Relaxed surfaces of PaSn4 (I4/m)

Miller indices refer to the conventional cell with roughly a = 7.7 Å, c = 4.2 Å. A slab's termination, or an adsorbate's site, needn't be the most stable one. Unless it was free, the lattice is the bulk crystal's, which may come from another functional.

A (110) slab (3 Pa and 12 Sn atoms), relaxed in PBEsol:
15
Lattice="4.1638 0 0 2.0819 5.4528 0 0 0 31.0084" pbc="T T F"
Sn 4.164 1.191 7.894
Sn 2.082 3.061 8.85
Pa 4.164 5.229 10.062
Sn 4.164 2.105 10.927
Sn 2.082 4.355 12.369
Sn 2.082 0.937 13.16
Sn 4.164 3.133 14.498
Pa 0 0 15.504
Sn 2.082 2.32 16.511
Sn 4.164 4.516 17.848
Sn 4.164 1.098 18.64
Sn 2.082 3.347 20.082
Pa 2.082 0.224 20.946
Sn 4.164 2.392 22.158
Sn 2.082 4.262 23.114

A (121) slab (6 Pa and 24 Sn atoms), relaxed in PBEsol:
30
Lattice="5.8367 0 0 2.2278 7.9861 0 0 0 28.9972" pbc="T T F"
Sn 2.163 3.96 7.716
Sn 4.898 5.569 7.748
Sn 7.651 7.145 7.821
Sn 2.279 0.835 7.936
Pa 5.195 2.402 8.05
Sn 4.256 0.404 10.351
Sn 3.651 3.739 10.365
Pa 6.604 5.16 10.517
Sn 3.65 6.727 10.506
Sn 1.01 1.927 10.676
Sn 5.603 3.303 13.061
Sn 5.187 6.514 13.109
Pa 0.031 0.034 13.196
Sn 2.923 1.54 13.197
Sn 2.427 4.752 13.289
Sn 7.123 6.076 15.709
Sn 4.399 1.303 15.801
Pa 1.454 2.808 15.801
Sn 4.363 4.314 15.888
Sn 3.947 7.525 15.936
Sn 0.475 0.915 18.321
Sn 5.899 4.102 18.491
Pa 2.945 5.668 18.481
Sn 3.066 2.439 18.646
Sn 5.898 7.089 18.632
Pa 2.127 0.44 20.947
Sn 5.043 2.007 21.062
Sn 1.898 3.683 21.176
Sn 4.651 5.259 21.249
Sn 7.386 6.868 21.282

A (101) slab (4 Pa and 16 Sn atoms), relaxed in PBEsol:
20
Lattice="5.8367 0 0 0.7426 5.7893 0 0 0 29.2842" pbc="T T F"
Sn 5.685 2.941 7.783
Sn 2.894 1.576 8.515
Pa 5.769 0.038 9.28
Sn 3.642 4.483 9.692
Sn 0.827 2.867 10.54
Sn 4.048 1.647 11.418
Sn 2.159 5.77 12.082
Pa 5.068 4.503 12.807
Sn 2.198 3.161 13.553
Sn 5.304 1.538 14.186
Sn 2.656 0.331 15.099
Sn 0.668 4.497 15.731
Pa 3.635 3.155 16.477
Sn 0.708 1.888 17.202
Sn 3.912 0.222 17.866
Sn 2.039 4.791 18.744
Sn 5.061 3.175 19.592
Pa 2.191 1.831 20.004
Sn 5.067 0.293 20.769
Sn 3.018 4.717 21.501

A (231) slab (6 Pa and 24 Sn atoms), relaxed in PBEsol:
30
Lattice="5.8367 0 0 -2.1238 11.1492 0 0 0 26.7739" pbc="T T F"
Sn 4.618 4.197 7.931
Sn 2.241 2.469 8.177
Pa 5.282 1.156 8.886
Sn 0.222 10.744 9.111
Sn 3.215 9.109 9.344
Sn 0.513 7.499 9.635
Sn 3.555 5.98 10.005
Pa 0.778 4.327 10.524
Sn 3.673 2.97 10.807
Sn 1.059 1.239 11.546
Sn 2.153 10.879 11.565
Sn -0.707 9.229 12.091
Pa 2.221 7.748 12.38
Sn -0.692 6.266 12.6
Sn 2.422 4.606 13.305
Sn -0.195 3.15 13.469
Sn 2.92 1.49 14.174
Pa 0.007 0.008 14.394
Sn 0.811 9.677 14.683
Sn 1.169 6.517 15.228
Sn 3.787 8.026 15.209
Sn 4.392 4.787 15.967
Pa 1.45 3.429 16.25
Sn 4.51 1.777 16.769
Sn 1.714 0.257 17.139
Sn 2.726 9.796 17.43
Sn -0.118 8.161 17.663
Pa 2.783 6.6 17.888
Sn -0.014 5.287 18.597
Sn 3.446 3.559 18.843

A (112) slab (6 Pa and 24 Sn atoms), relaxed in PBEsol:
30
Lattice="5.8367 0 0 0 10.9056 0 0 0 27.4729" pbc="T T F"
Sn 2.703 1.089 7.892
Sn 4.728 7.854 8.533
Pa 5.613 0.062 9.139
Sn 1.03 3.149 9.349
Sn 2.166 6.664 9.636
Sn 2.77 9.87 9.962
Sn 4.059 2.43 10.345
Pa 5.218 5.525 10.86
Sn 0.109 8.605 11.132
Sn 1.341 1.084 11.714
Sn 2.316 4.59 11.859
Sn 3.373 7.744 12.444
Pa 4.272 0.025 12.743
Sn 5.298 3.138 13.121
Sn 0.713 6.468 13.602
Sn 1.411 9.891 13.871
Sn 2.663 2.314 14.351
Pa 3.688 5.428 14.73
Sn 4.587 8.614 15.029
Sn 5.644 0.863 15.614
Sn 0.782 4.369 15.759
Sn 2.015 7.753 16.341
Pa 2.742 10.834 16.613
Sn 3.902 3.023 17.128
Sn 5.19 6.488 17.511
Sn 5.794 9.694 17.837
Sn 1.094 2.304 18.124
Pa 2.348 5.391 18.334
Sn 3.232 8.504 18.94
Sn 5.258 4.364 19.581
